Relaxed structures from a DFT study of these cases:
- MoO2Cl2 adsorbed on a full inhibitor layer of (3-aminopropyl)triethoxysilane (bound by APTES + H* → SiC7H18NO2* + C2H6O; 1.4 per nm²) on amorphous SiO2 with 4.1 OH per nm²
- the reaction O-H* + MoO2Cl2 → O-MoO2Cl* + HCl at a full inhibitor layer of (3-aminopropyl)triethoxysilane (bound by APTES + H* → SiC7H18NO2* + C2H6O; 1.4 per nm²) on amorphous SiO2 with 4.1 OH per nm²
- the reaction [C7H17NO2Si]H* + MoO2Cl2 → [C7H17NO2Si]MoO2Cl* + HCl at a full inhibitor layer of (3-aminopropyl)triethoxysilane (bound by APTES + H* → SiC7H18NO2* + C2H6O; 1.4 per nm²) on amorphous SiO2 with 4.1 OH per nm²
- MoO2Cl2 adsorbed on a full inhibitor layer of (3-aminopropyl)triethoxysilane (bound by APTES + H* → SiC7H18NO2* + C2H6O; 1.4 per nm²), less one molecule per cell, on amorphous SiO2 with 4.1 OH per nm²
- the reaction O-H* + MoO2Cl2 → O-MoO2Cl* + HCl at a full inhibitor layer of (3-aminopropyl)triethoxysilane (bound by APTES + H* → SiC7H18NO2* + C2H6O; 1.4 per nm²), less one molecule per cell, on amorphous SiO2 with 4.1 OH per nm²
- the reaction [C7H17NO2Si]H* + MoO2Cl2 → [C7H17NO2Si]MoO2Cl* + HCl at a full inhibitor layer of (3-aminopropyl)triethoxysilane (bound by APTES + H* → SiC7H18NO2* + C2H6O; 1.4 per nm²), less one molecule per cell, on amorphous SiO2 with 4.1 OH per nm²

They can include metastable forms and reference structures, such as a clean host or a free molecule. Learned potentials proposed many of the starting structures, and made any amorphous part.

A slab (C14Cl2H46MoN2O66Si31), relaxed in r2SCAN+rVV10 with the first 34 atoms held:
162
Lattice="12.0481 0 0 -0.1842 12.0409 0 0 0 27.5" pbc="T T F"
H 6.495 8.504 6
H 1.397 2.37 6.221
H 5.891 4.253 6.189
H 11.44 11.547 6.235
O 0.269 11.591 6.618
O 0.771 2.226 6.933
O 8.161 3.645 7.092
H 10.633 4.226 7.212
Si 6.606 3.958 7.436
Si 6.571 8.685 7.449
Si 0.771 0.764 7.654
O 7.192 10.182 7.743
H 2.94 4.14 7.884
Si 9.444 3.98 8.027
O 5.941 2.668 8.148
O 7.549 7.546 8.092
O 5.076 8.57 8.086
O 2.237 0.405 8.21
O 6.488 5.182 8.481
O 9.145 0.083 8.704
O 11.695 0.874 8.784
O 9.067 5.368 8.81
O 3.884 10.753 8.875
O 9.703 2.679 8.951
Si 7.654 6.183 8.968
Si 7.948 10.878 9
Si 3.326 0.06 9.347
Si 10.2 1.178 9.301
Si 4.285 9.267 9.312
O 8.806 9.659 9.647
O 2.968 8.441 9.835
O 6.863 11.426 10.101
O 5.329 9.28 10.562
O 2.308 11.819 10.685
Si 3.009 4.285 9.325
O 2.984 5.877 9.483
O 4.47 1.164 9.659
Si 5.363 2.514 9.669
O 4.377 3.744 9.991
O 1.792 3.545 10.105
O 7.311 6.438 10.523
Si 2.837 7.028 10.574
O 6.52 2.615 10.814
O 10.329 1.087 10.904
Si 9.183 9.466 11.217
O 1.373 6.846 11.252
O 11.697 3.273 11.509
O 10.663 10.003 11.494
Si 1.262 3.309 11.615
O 4.119 7.029 11.583
O 8.997 7.957 11.732
Si 7.089 11.488 11.708
O 9.019 3.169 11.798
Si 10.431 2.357 11.914
Si 4.969 8.391 11.917
Si 7.584 2.429 12.029
Si 7.666 7.054 11.969
Si 1.994 0.286 12.134
O 7.946 0.855 12.064
O 8.148 10.341 12.107
O 1.917 1.928 12.217
O 0.315 11.797 12.351
O 1.645 4.607 12.545
O 6.402 7.942 12.513
Si 1.126 6.154 12.7
O 5.837 11.32 12.717
Si 11.405 10.591 12.801
O 3.98 9.255 12.857
O 8.005 5.929 13.063
O 11.673 6.166 13.31
O 2.738 11.62 13.265
O 10.749 1.838 13.403
O 0.211 9.342 13.363
O 7.072 2.761 13.529
O 1.924 7.176 13.699
O 10.337 11.248 13.849
Si 3.358 10.272 13.955
H 2.772 3.691 14.164
H 7.83 10.094 14.217
H 4.614 5.369 14.386
Si 1.137 8.459 14.365
Si 5.94 11.28 14.372
Si 10.294 0.709 14.473
Si 8.389 5.973 14.647
O 8.763 1.039 14.838
H 0.801 2.754 14.839
Si 7.356 1.864 14.885
Si 11.238 6.519 14.87
O 9.679 6.95 14.851
O 2.265 9.492 14.876
O 7.15 10.333 14.856
O 4.541 10.714 14.942
O 6.207 0.734 14.95
O 8.863 4.489 15.15
C 2.654 3.551 15.233
H 5.204 4.008 15.31
H 9.803 4.468 15.426
C 4.688 4.971 15.407
O 0.104 7.769 15.409
H 3.209 2.641 15.493
N 1.212 3.381 15.527
O 7.114 6.484 15.454
H 0.19 4.535 15.658
O 11.243 0.867 15.752
O 11.413 5.199 15.789
H 2.663 5.632 15.792
H 2.251 0.482 15.95
C 3.272 4.737 15.95
O 7.19 2.722 16.235
H 7.687 3.554 16.212
H 10.247 10.161 16.339
H 1.134 2.865 16.404
Si 5.817 6.08 16.366
O 4.966 7.404 16.744
H 6.017 9.166 16.896
C 2.196 0.333 17.036
H 3.273 4.554 17.029
H 1.81 11.315 17.22
H 4.327 0.234 17.264
H 8.54 11.73 17.283
Si 11.586 0.735 17.355
H 3.596 9.573 17.386
C 10.184 10.326 17.421
C 5.445 8.495 17.543
O 1.112 1.122 17.554
H 3.643 1.836 17.566
H 9.823 2.388 17.649
H 8.067 10.054 17.553
C 3.48 0.765 17.701
O 6.473 5.318 17.67
H 10.337 5.309 17.815
C 8.808 10.811 17.813
O 11.211 11.242 17.821
H 5.179 3.711 17.878
O 8.721 7.374 17.905
H 10.422 9.38 17.908
H -0.005 3.649 17.979
C 4.267 9.206 18.163
C 10.628 2.025 18.301
H 6.118 8.118 18.319
H 9.032 4.504 18.396
C 5.694 4.446 18.506
N 9.841 5.058 18.673
H 3.446 0.556 18.771
C 11.5 3.182 18.806
H 4 5.769 18.779
H 3.709 8.533 18.817
H 4.614 10.053 18.757
H 8.756 10.992 18.887
H 6.405 3.896 19.123
H 10.131 1.544 19.151
C 4.725 5.214 19.378
H 0.217 2.79 19.48
C 10.749 4.277 19.546
Mo 9.044 7.008 19.525
O 10.654 7.384 19.85
H 4.18 4.524 20.027
H 11.458 4.989 19.972
H 5.262 5.923 20.009
H 10.153 3.87 20.362
Cl 7.876 8.669 20.609
Cl 7.989 5.416 20.9

A slab (C14Cl2H46MoN2O66Si31), relaxed in r2SCAN+rVV10 with the first 34 atoms held:
162
Lattice="12.0481 0 0 -0.1842 12.0409 0 0 0 27.5" pbc="T T F"
H 6.495 8.504 6
H 1.397 2.37 6.221
H 5.891 4.253 6.189
H 11.44 11.547 6.235
O 0.269 11.591 6.618
O 0.771 2.226 6.933
O 8.161 3.645 7.092
H 10.633 4.226 7.212
Si 6.606 3.958 7.436
Si 6.571 8.685 7.449
Si 0.771 0.764 7.654
O 7.192 10.182 7.743
H 2.94 4.14 7.884
Si 9.444 3.98 8.027
O 5.941 2.668 8.148
O 7.549 7.546 8.092
O 5.076 8.57 8.086
O 2.237 0.405 8.21
O 6.488 5.182 8.481
O 9.145 0.083 8.704
O 11.695 0.874 8.784
O 9.067 5.368 8.81
O 3.884 10.753 8.875
O 9.703 2.679 8.951
Si 7.654 6.183 8.968
Si 7.948 10.878 9
Si 3.326 0.06 9.347
Si 10.2 1.178 9.301
Si 4.285 9.267 9.312
O 8.806 9.659 9.647
O 2.968 8.441 9.835
O 6.863 11.426 10.101
O 5.329 9.28 10.562
O 2.308 11.819 10.685
Si 3.024 4.296 9.328
O 3.048 5.892 9.45
O 4.472 1.16 9.659
Si 5.366 2.509 9.665
O 4.386 3.738 9.995
O 1.808 3.603 10.151
O 7.306 6.427 10.53
Si 2.861 7.017 10.561
O 6.537 2.604 10.794
O 10.342 1.097 10.902
O 1.406 6.781 11.233
Si 9.183 9.457 11.216
O 11.72 3.281 11.533
O 10.667 9.986 11.49
O 4.132 7.031 11.583
Si 1.286 3.321 11.66
O 8.989 7.947 11.723
Si 7.101 11.491 11.706
O 9.033 3.18 11.779
Si 10.447 2.369 11.911
Si 4.966 8.401 11.916
Si 7.604 2.43 12.003
Si 7.651 7.06 11.971
Si 1.989 0.285 12.132
O 7.969 0.856 12.056
O 8.147 10.333 12.106
O 1.936 1.924 12.219
O 0.308 11.797 12.347
O 6.401 7.969 12.515
O 1.672 4.589 12.633
Si 1.148 6.148 12.707
O 5.849 11.341 12.722
Si 11.403 10.586 12.797
O 3.981 9.265 12.857
O 7.939 5.968 13.117
O 11.691 6.224 13.275
O 2.729 11.62 13.268
O 10.725 1.835 13.4
O 0.217 9.351 13.374
O 7.077 2.772 13.495
O 1.964 7.189 13.675
O 10.311 11.244 13.822
Si 3.355 10.278 13.954
H 7.785 10.057 14.242
Si 10.263 0.7 14.449
Si 1.15 8.45 14.355
Si 5.938 11.314 14.374
H 4.558 5.671 14.605
Si 8.39 6.153 14.675
O 9.707 7.096 14.736
O 8.741 1.058 14.85
Si 7.337 1.896 14.863
H 2.313 4.149 14.852
Si 11.231 6.517 14.856
O 2.273 9.491 14.881
O 7.16 10.397 14.891
O 4.54 10.736 14.933
O 6.185 0.77 14.96
O 8.801 4.718 15.332
O 0.157 7.735 15.412
H 9.809 4.692 15.494
O 7.186 6.828 15.502
O 11.209 0.792 15.746
H 5.201 4.425 15.661
O 11.285 5.175 15.697
C 4.706 5.404 15.659
C 2.567 4.095 15.91
H 2.716 0.948 16.013
H 7.751 3.644 16.042
H 3.165 3.197 16.064
O 7.19 2.842 16.157
H 0.441 4.44 16.2
H 2.771 6.225 16.192
C 3.348 5.312 16.365
Si 5.868 6.628 16.427
H 9.915 10.595 16.426
O 5.012 7.989 16.616
N 1.296 3.946 16.68
H 1.084 2.958 16.868
C 2.921 0.645 17.043
H 3.474 11.884 17.005
H 5.571 9.901 17.089
H 10.681 3.35 17.175
H 1.038 11.376 17.18
H 9.245 2.365 17.332
Si 11.193 1.008 17.366
H 3.483 5.231 17.45
H 3.106 9.566 17.467
C 10.019 10.489 17.511
H 3.365 1.486 17.582
H 1.354 4.396 17.595
C 5.176 9.017 17.593
H 8.404 9.096 17.624
C 1.659 0.18 17.725
H 9.606 4.986 17.683
O 10.471 7.389 17.703
H 10.821 9.77 17.698
O 0.711 1.267 17.794
C 10.241 2.534 17.761
O 6.472 6.138 17.889
H 7.937 10.771 17.953
C 8.716 10.022 18.111
O 10.4 11.744 18.097
C 3.838 9.309 18.233
H 5.914 8.709 18.343
H 8.503 5.8 18.533
N 9.358 5.246 18.639
H 1.671 11.886 18.746
O 0.095 5.464 18.833
H 4.653 6.459 18.849
H 3.461 8.442 18.78
H 3.924 10.141 18.936
H 5.356 4.846 19.046
C 5.592 5.916 19.002
H 8.072 3.649 19.077
Mo 11.026 6.707 19.141
C 10.094 2.936 19.229
H 8.823 9.843 19.184
C 9.046 4.023 19.415
H 11.054 3.264 19.636
H 9.776 2.076 19.826
Cl 0.329 8.413 19.9
H 6.497 7.431 20.24
C 6.238 6.372 20.288
H 8.958 4.307 20.464
H 7.148 5.812 20.501
H 5.55 6.225 21.123
Cl 9.826 6.763 21.139

A slab (C14H46N2O64Si31), relaxed in r2SCAN+rVV10 with the first 34 atoms held:
157
Lattice="12.0481 0 0 -0.1842 12.0409 0 0 0 27.5" pbc="T T F"
H 6.495 8.504 6
H 1.397 2.37 6.221
H 5.891 4.253 6.189
H 11.44 11.547 6.235
O 0.269 11.591 6.618
O 0.771 2.226 6.933
O 8.161 3.645 7.092
H 10.633 4.226 7.212
Si 6.606 3.958 7.436
Si 6.571 8.685 7.449
Si 0.771 0.764 7.654
O 7.192 10.182 7.743
H 2.94 4.14 7.884
Si 9.444 3.98 8.027
O 5.941 2.668 8.148
O 7.549 7.546 8.092
O 5.076 8.57 8.086
O 2.237 0.405 8.21
O 6.488 5.182 8.481
O 9.145 0.083 8.704
O 11.695 0.874 8.784
O 9.067 5.368 8.81
O 3.884 10.753 8.875
O 9.703 2.679 8.951
Si 7.654 6.183 8.968
Si 7.948 10.878 9
Si 3.326 0.06 9.347
Si 10.2 1.178 9.301
Si 4.285 9.267 9.312
O 8.806 9.659 9.647
O 2.968 8.441 9.835
O 6.863 11.426 10.101
O 5.329 9.28 10.562
O 2.308 11.819 10.685
Si 3.01 4.291 9.331
O 3.003 5.886 9.471
O 4.472 1.162 9.662
Si 5.362 2.515 9.659
O 4.38 3.744 9.991
O 1.802 3.574 10.143
O 7.314 6.44 10.526
Si 2.845 7.023 10.576
O 6.561 2.631 10.752
O 10.35 1.099 10.907
Si 9.192 9.472 11.216
O 1.397 6.809 11.275
O 10.673 10.011 11.492
O 11.737 3.271 11.565
O 4.131 7.03 11.581
Si 1.306 3.313 11.666
O 9.003 7.962 11.726
Si 7.099 11.493 11.703
O 9.056 3.168 11.816
Si 10.469 2.351 11.943
Si 4.97 8.396 11.916
O 7.951 0.867 12.029
Si 7.606 2.443 11.972
Si 7.665 7.07 11.965
Si 2.011 0.286 12.141
O 8.157 10.347 12.108
O 1.963 1.921 12.222
O 0.33 11.799 12.371
O 6.41 7.967 12.512
O 1.709 4.593 12.61
Si 1.172 6.134 12.741
O 5.855 11.326 12.725
Si 11.406 10.601 12.807
O 3.986 9.257 12.862
O 7.985 5.966 13.087
O 2.765 11.622 13.264
O 10.774 1.814 13.434
O 7.008 2.796 13.433
O 11.718 6.143 13.354
O 0.205 9.348 13.378
O 1.956 7.198 13.707
O 10.316 11.251 13.84
Si 3.371 10.277 13.959
H 7.82 10.111 14.247
Si 1.156 8.473 14.365
Si 5.939 11.312 14.375
Si 10.229 0.703 14.474
O 8.68 1.093 14.722
Si 8.392 6.091 14.661
Si 7.276 1.917 14.787
H 4.095 5.89 14.758
O 9.712 7.039 14.787
O 6.143 0.779 14.94
H 5.227 4.551 14.879
Si 11.253 6.55 14.888
O 2.273 9.514 14.882
O 7.199 10.448 14.902
O 4.564 10.7 14.946
H 2.16 4.135 15.015
H 3.369 2.861 15.156
O 8.863 4.665 15.26
O 0.142 7.782 15.423
C 4.664 5.281 15.471
O 7.178 6.759 15.476
C 2.779 3.582 15.735
H 8.178 4.064 15.659
O 11.016 0.761 15.879
H 10.707 4.709 15.893
O 11.458 5.322 15.918
O 7.158 2.941 16.017
H 10.587 9.726 16.171
H 1.419 2.141 16.273
C 3.717 4.552 16.431
Si 5.849 6.374 16.361
N 1.996 2.842 16.724
O 5.064 7.748 16.737
H 6.864 2.642 16.983
H 3.123 5.282 16.995
H 6.231 9.416 17.036
H 8.368 0.346 17.088
H 9.084 9.991 17.068
H 1.337 3.471 17.173
H 4.299 3.995 17.172
C 10.163 9.822 17.176
H 8.887 1.986 17.332
H 3.828 10.01 17.386
Si 10.725 0.459 17.473
H 10.029 7.701 17.461
C 5.563 8.761 17.606
O 6.379 5.604 17.718
C 8.968 0.981 17.753
O 10.778 10.932 17.839
H 8.124 6.71 17.958
C 10.429 8.573 17.981
H 2.374 0.759 18.091
H 8.304 4.962 18.057
H 11.502 8.427 18.108
C 4.4 9.536 18.182
H 1.32 11.249 18.198
O 11.794 1.314 18.337
H 5.369 2.341 18.329
C 7.648 5.798 18.333
N 6.384 2.328 18.407
H 6.149 8.303 18.415
H 6.416 0.255 18.494
H 3.738 8.871 18.739
C 1.825 0.09 18.754
H 4.759 10.312 18.863
H 6.627 3.147 18.958
H 9.961 8.642 18.965
C 8.339 0.953 19.143
C 6.819 1.086 19.08
C 0.632 0.811 19.345
H 2.304 11.8 19.558
H 8.56 0.011 19.654
H 8.762 1.747 19.769
C 7.491 5.876 19.836
H 0.955 1.682 19.919
H 0.077 0.147 20.017
H 6.393 1.015 20.088
H 6.865 6.725 20.116
H 7.02 4.974 20.232
H 8.467 5.989 20.312

A slab (C14Cl2H46MoN2O66Si31), relaxed in r2SCAN+rVV10 with the first 34 atoms held:
162
Lattice="12.0481 0 0 -0.1842 12.0409 0 0 0 27.5" pbc="T T F"
H 6.495 8.504 6
H 1.397 2.37 6.221
H 5.891 4.253 6.189
H 11.44 11.547 6.235
O 0.269 11.591 6.618
O 0.771 2.226 6.933
O 8.161 3.645 7.092
H 10.633 4.226 7.212
Si 6.606 3.958 7.436
Si 6.571 8.685 7.449
Si 0.771 0.764 7.654
O 7.192 10.182 7.743
H 2.94 4.14 7.884
Si 9.444 3.98 8.027
O 5.941 2.668 8.148
O 7.549 7.546 8.092
O 5.076 8.57 8.086
O 2.237 0.405 8.21
O 6.488 5.182 8.481
O 9.145 0.083 8.704
O 11.695 0.874 8.784
O 9.067 5.368 8.81
O 3.884 10.753 8.875
O 9.703 2.679 8.951
Si 7.654 6.183 8.968
Si 7.948 10.878 9
Si 3.326 0.06 9.347
Si 10.2 1.178 9.301
Si 4.285 9.267 9.312
O 8.806 9.659 9.647
O 2.968 8.441 9.835
O 6.863 11.426 10.101
O 5.329 9.28 10.562
O 2.308 11.819 10.685
Si 3.02 4.297 9.33
O 3.028 5.891 9.466
O 4.477 1.161 9.662
Si 5.369 2.512 9.667
O 4.384 3.739 9.995
O 1.8 3.602 10.145
O 7.32 6.45 10.528
Si 2.852 7.024 10.574
O 6.555 2.63 10.787
O 10.322 1.078 10.904
Si 9.186 9.467 11.216
O 1.397 6.808 11.254
O 11.728 3.241 11.539
O 10.667 10.014 11.457
O 4.128 7.034 11.588
Si 1.296 3.322 11.66
Si 7.089 11.485 11.703
O 8.997 7.962 11.754
Si 10.477 2.313 11.94
O 9.059 3.153 11.889
Si 4.96 8.404 11.921
O 7.95 0.854 12.045
Si 7.587 2.421 12.022
Si 7.652 7.074 11.979
Si 1.998 0.304 12.129
O 8.151 10.343 12.106
O 1.978 1.943 12.216
O 0.291 11.872 12.305
O 6.398 7.97 12.522
O 1.647 4.602 12.622
Si 1.118 6.151 12.714
Si 11.427 10.625 12.746
O 5.835 11.327 12.706
O 3.963 9.27 12.847
O 7.937 5.946 13.086
O 11.631 6.198 13.249
O 0.328 9.415 13.228
O 2.717 11.625 13.268
O 10.776 1.803 13.436
O 7.042 2.776 13.502
O 1.889 7.181 13.723
H 9.319 3.85 13.768
O 10.336 11.223 13.807
Si 3.348 10.284 13.953
H 7.835 10.148 14.185
Si 1.13 8.516 14.319
Si 5.935 11.304 14.362
Si 10.263 0.664 14.474
O 9.239 4.276 14.631
Si 8.491 5.735 14.6
O 8.721 1.041 14.763
H 5.072 4.339 14.803
Si 11.258 6.557 14.824
O 7.175 10.388 14.845
O 6.176 0.76 14.932
Si 7.327 1.894 14.874
O 9.667 6.817 14.92
O 2.27 9.503 14.882
O 4.546 10.719 14.923
H 2.136 4.456 15.036
H 2.633 2.771 15.079
H 4.023 5.716 15.111
O -0.024 7.932 15.282
C 4.62 4.936 15.601
C 2.436 3.65 15.704
O 11.82 5.362 15.738
O 7.371 5.843 15.713
O 11.127 0.735 15.824
O 7.221 2.856 16.131
H 0.51 3.015 16.062
H 9.728 3.786 16.248
C 3.693 4.065 16.463
Si 5.956 5.828 16.534
N 1.281 3.399 16.603
H 7.054 8.717 16.595
O 5.486 7.383 16.698
H 4.233 3.179 16.815
H 9.401 9.655 16.937
H 7.192 2.517 17.087
H 10.813 8.615 17.1
H 4.933 9.933 17.135
H 8.84 1.144 17.264
H 1.49 2.687 17.3
H 3.382 4.626 17.345
C 6.35 8.332 17.337
Si 11.007 0.118 17.351
O 1.833 6.372 17.394
O 11.214 10.583 17.379
Cl 10.11 3.599 17.497
C 10.309 9.477 17.526
Mo 0.463 5.405 17.556
H 8.492 11.524 17.753
C 9.26 0.395 17.934
C 5.529 9.461 17.915
O 6.318 5.19 17.999
O 0.121 0.937 18.148
H 6.93 7.835 18.126
H 2.285 11.716 18.244
O 11.333 6.393 18.263
H 6.193 10.212 18.352
N 7.13 2.324 18.747
H 4.002 6.576 18.748
H 4.852 9.101 18.69
H 2.677 1.341 18.83
H 6.159 2.537 18.944
H 7.643 3.178 18.95
H 4.804 4.205 19.003
C 9.979 9.21 18.976
C 2.266 0.358 19.071
H 9.368 8.309 19.052
C 5.491 5.047 19.153
C 0.778 0.455 19.325
H 6.949 0.362 19.419
C 9.039 0.871 19.368
H 9.434 10.041 19.429
Cl 0.978 4.161 19.482
C 4.692 6.275 19.536
H 10.894 9.035 19.543
C 7.581 1.231 19.626
H 9.668 1.743 19.577
H 0.195 11.514 19.602
H 5.353 7.112 19.761
H 6.163 4.78 19.974
H 2.595 12.027 19.96
H 9.335 0.105 20.091
H 0.566 1.159 20.133
H 4.107 6.048 20.43
H 7.447 1.487 20.684

A slab (C14ClH45MoN2O66Si31), relaxed in r2SCAN+rVV10 with the first 34 atoms held:
160
Lattice="12.0481 0 0 -0.1842 12.0409 0 0 0 27.5" pbc="T T F"
H 6.495 8.504 6
H 1.397 2.37 6.221
H 5.891 4.253 6.189
H 11.44 11.547 6.235
O 0.269 11.591 6.618
O 0.771 2.226 6.933
O 8.161 3.645 7.092
H 10.633 4.226 7.212
Si 6.606 3.958 7.436
Si 6.571 8.685 7.449
Si 0.771 0.764 7.654
O 7.192 10.182 7.743
H 2.94 4.14 7.884
Si 9.444 3.98 8.027
O 5.941 2.668 8.148
O 7.549 7.546 8.092
O 5.076 8.57 8.086
O 2.237 0.405 8.21
O 6.488 5.182 8.481
O 9.145 0.083 8.704
O 11.695 0.874 8.784
O 9.067 5.368 8.81
O 3.884 10.753 8.875
O 9.703 2.679 8.951
Si 7.654 6.183 8.968
Si 7.948 10.878 9
Si 3.326 0.06 9.347
Si 10.2 1.178 9.301
Si 4.285 9.267 9.312
O 8.806 9.659 9.647
O 2.968 8.441 9.835
O 6.863 11.426 10.101
O 5.329 9.28 10.562
O 2.308 11.819 10.685
Si 3.015 4.294 9.329
O 2.986 5.886 9.489
O 4.47 1.166 9.661
Si 5.365 2.515 9.667
O 4.387 3.751 9.989
O 1.807 3.563 10.126
O 7.323 6.45 10.528
Si 2.835 7.031 10.588
O 6.54 2.62 10.797
O 10.332 1.087 10.901
Si 9.19 9.475 11.218
O 1.383 6.829 11.289
O 11.726 3.273 11.518
O 10.668 10.02 11.487
Si 1.296 3.315 11.644
O 4.121 7.035 11.59
O 9.005 7.968 11.743
Si 7.09 11.488 11.704
O 9.041 3.169 11.839
Si 10.466 2.349 11.906
Si 4.963 8.402 11.922
O 7.958 0.854 12.049
Si 7.585 2.42 12.023
Si 7.665 7.078 11.976
Si 2.001 0.292 12.135
O 8.154 10.348 12.108
O 1.953 1.932 12.22
O 0.309 11.831 12.337
O 6.401 7.961 12.518
O 1.686 4.597 12.591
Si 1.143 6.139 12.745
O 5.832 11.325 12.699
Si 11.415 10.614 12.792
O 3.969 9.266 12.854
O 7.986 5.965 13.081
O 0.251 9.375 13.327
O 2.734 11.625 13.268
O 10.758 1.844 13.399
O 11.69 6.104 13.369
O 7.074 2.774 13.512
H 9.258 3.855 13.733
O 1.912 7.183 13.74
O 10.338 11.26 13.842
Si 3.357 10.282 13.959
H 7.882 10.224 14.226
Si 1.131 8.491 14.372
Si 5.937 11.317 14.356
Si 10.286 0.724 14.464
O 9.232 4.247 14.614
Si 8.527 5.714 14.596
O 8.75 1.042 14.82
H 5.206 4.013 14.818
H 4.193 5.452 14.778
O 7.161 10.382 14.846
O 6.186 0.778 14.896
Si 7.354 1.902 14.905
H 2.65 2.797 14.911
H 2.09 4.463 14.941
Si 11.306 6.478 14.939
O 2.272 9.507 14.888
O 4.553 10.723 14.93
O 9.717 6.765 14.985
C 4.696 4.743 15.449
O 0.044 7.848 15.381
C 2.422 3.641 15.572
O 7.367 5.891 15.67
O 11.229 0.892 15.754
H 0.486 3.02 15.862
O 11.8 5.295 15.917
H 9.955 9.36 15.881
O 7.182 2.768 16.212
C 3.656 4.065 16.349
Si 5.914 5.764 16.408
N 1.272 3.289 16.452
O 5.221 7.233 16.514
H 6.384 8.924 16.612
H 7.95 3.082 16.847
H 4.101 3.199 16.848
C 9.954 9.771 16.893
H 1.484 2.471 17.026
H 9.064 10.406 16.991
O 11.151 10.554 17.041
H 3.352 4.76 17.137
H 3.988 9.494 17.096
Si 11.38 0.125 17.202
C 5.771 8.312 17.279
H 9.608 4.271 17.46
H 3.246 12.008 17.458
O 0.843 0.553 17.643
H 9.152 0.947 17.656
Mo 0.614 5.124 17.652
O 1.604 6.487 17.663
H 9.094 7.994 17.734
H 10.86 8.078 17.845
N 8.835 3.773 17.892
O 6.333 5.231 17.898
C 9.941 8.66 17.914
C 4.652 9.13 17.879
H 8.125 4.479 18.09
H 6.421 7.916 18.069
H 11.135 2.708 18.153
C 10.044 0.831 18.284
C 3.082 0.288 18.442
H 5.068 9.992 18.406
H 3.206 1.369 18.531
O 11.3 5.454 18.601
H 4.063 8.54 18.581
H 1.318 10.862 18.567
C 1.452 11.945 18.648
H 4.971 3.916 18.734
C 10.459 2.198 18.852
H 3.942 6.205 18.895
H 9.864 9.057 18.928
C 5.57 4.785 19.019
H 9.762 0.155 19.096
C 9.312 3.157 19.139
H 3.523 11.852 19.198
Cl 1.716 3.831 19.294
H 1.289 0.227 19.635
H 8.476 2.619 19.596
C 4.696 5.868 19.608
H 11.055 2.055 19.755
H 9.65 3.923 19.843
H 6.3 4.445 19.761
H 5.298 6.728 19.909
H 4.175 5.483 20.486
